Relaxed structures from a DFT study of P on Si's site next to a vacancy of Si in SiO2 (P3221)

They can include metastable forms, forms that only their symmetry keeps from distorting, and reference structures, such as a clean host or a free molecule. Many lattices were held, and may come from another functional. Learned potentials proposed many of the starting structures, and made any amorphous part.

A supercell with the defect (96 O, 1 P and 46 Si atoms, charge -3), relaxed in r2SCAN:
143
Lattice="-12.2981 4.2602 0 -2.4596 -12.7805 0 7.3788 4.2602 10.8321" pbc="T T T"
Si -8.372 -6.272 0.01
Si -3.545 -6.284 0.012
O -11.995 2.418 0.49
O -7.065 2.491 0.505
O -4.529 -10.4 0.575
O -6.872 -6.172 0.61
O -2.086 -6.03 0.638
O -4.542 -1.76 0.583
O -9.463 -1.635 0.651
O -9.505 1.719 1.02
O -4.593 1.79 1.106
O -4.469 -6.84 1.22
O -9.372 -6.598 1.243
O -2.12 -2.496 1.193
O -11.889 -2.397 1.178
O -6.993 -2.314 1.224
Si -10.88 -5.929 1.325
O -2.179 -11.371 1.534
O -11.905 -7.132 1.682
Si -6.077 2.041 1.699
Si -10.915 2.156 1.664
Si -5.941 -6.6 1.847
Si -1.048 -6.447 1.816
Si -3.598 -2.265 1.797
Si -8.468 -2.089 1.836
Si -3.624 -10.783 1.86
O -4.148 -3.642 2.435
O -6.572 0.675 2.393
Si 1.528 0.873 2.424
O -8.886 -3.492 2.494
O -10.792 3.518 2.499
O -6.431 -7.961 2.558
O -1.513 -7.768 2.607
O 0.893 -3.334 2.585
O -1.948 0.807 2.623
O -10.942 -5.05 2.718
O -3.517 -9.492 2.833
O -5.992 3.183 2.833
O -0.963 -5.218 2.87
O -5.963 -5.416 2.955
O -3.604 -1.171 2.979
O -8.483 -0.968 2.996
Si -9.94 -4.121 3.546
Si -7.514 -8.555 3.615
Si -2.594 -8.426 3.613
Si -5.097 -4.223 3.615
Si -0.081 -4.092 3.617
Si -7.518 0.178 3.619
Si -2.785 0.005 3.72
O 1.282 1.402 3.934
O -8.426 -7.373 4.192
O -3.549 -7.245 4.166
O -6.043 -3.063 4.219
O -8.378 1.374 4.219
O -1.114 -3.047 4.272
O -10.757 -2.938 4.277
O -3.827 1.007 4.419
O -9.115 -4.905 4.691
O -6.571 -0.524 4.736
O -4.195 -4.816 4.817
O 0.825 -4.75 4.786
O -1.79 -0.603 4.834
O -4.271 3.525 4.845
O -1.846 -9.096 4.881
O -8.964 3.913 5.079
Si 1.168 2.205 5.319
Si -8.588 -6.276 5.354
Si -3.681 -6.227 5.414
Si -6.084 -1.919 5.383
Si 1.356 -6.117 5.457
Si -1.231 -1.972 5.482
Si -8.572 2.472 5.458
Si -3.75 2.163 5.551
O -7.15 -6.021 6.044
O -4.63 -1.742 6.037
O 2.596 2.428 6.039
O -2.246 -5.988 6.11
O 0.215 -1.702 6.119
O -2.257 2.375 6.097
O -9.579 -1.584 6.27
O -7.138 2.315 6.273
O 0.159 1.543 6.407
O -4.721 -6.875 6.46
O 0.257 -6.702 6.485
O 2.685 -2.581 6.484
O -7.129 -2.376 6.521
O -7.151 6.006 6.49
O -2.224 -2.577 6.585
O -4.676 1.691 6.777
Si 3.683 1.955 7.127
Si -6.147 -6.603 7.183
Si -1.175 -6.523 7.195
Si -3.689 -2.322 7.249
Si 1.294 -2.257 7.187
Si -1.241 1.772 7.242
Si -8.489 -2.167 7.333
Si -6.135 1.883 7.413
O -1.644 -7.948 7.774
O -4.225 -3.751 7.751
O 0.723 -3.633 7.832
O -4.284 4.773 7.757
O 3.262 -7.837 7.876
O -1.807 0.483 7.964
O 3.266 0.654 7.975
O -6.547 0.465 8.132
O 3.81 3.171 8.211
O -0.992 3.002 8.306
O -5.992 -5.594 8.391
O -1.047 -5.47 8.414
O -3.578 -1.22 8.391
O 1.434 -1.184 8.397
O 3.893 -5.331 8.552
O -6.054 2.994 8.586
Si -0.126 4.198 8.926
Si 2.285 -8.535 8.953
Si -0.121 -4.297 9.03
Si -5.263 -4.214 8.975
Si -5.114 4.223 9.036
Si 2.315 -0.028 9.074
P -7.484 -0.037 9.297
O -6.271 -3.14 9.414
Si -2.766 -0.188 9.364
O -1.054 5.364 9.546
O 1.338 -7.409 9.618
O 3.831 -3.059 9.559
O -3.423 1.316 9.616
O -6.103 5.356 9.623
O 1.358 1.09 9.742
O -1.059 -3.235 9.776
O -4.189 -4.88 10.077
O 0.918 -4.894 10.125
O -1.325 -0.646 10.072
O 0.854 3.647 10.099
O 5.596 3.575 10.147
O -4.103 3.755 10.211
O 3.242 -0.645 10.258
O 5.452 -4.685 10.548
Si -1.159 6.539 10.672
Si 1.372 -6.294 10.786
O -3.665 -0.815 10.828
Si 6.194 2.226 10.776
Si 1.35 2.295 10.814
Si -3.535 2.356 10.814
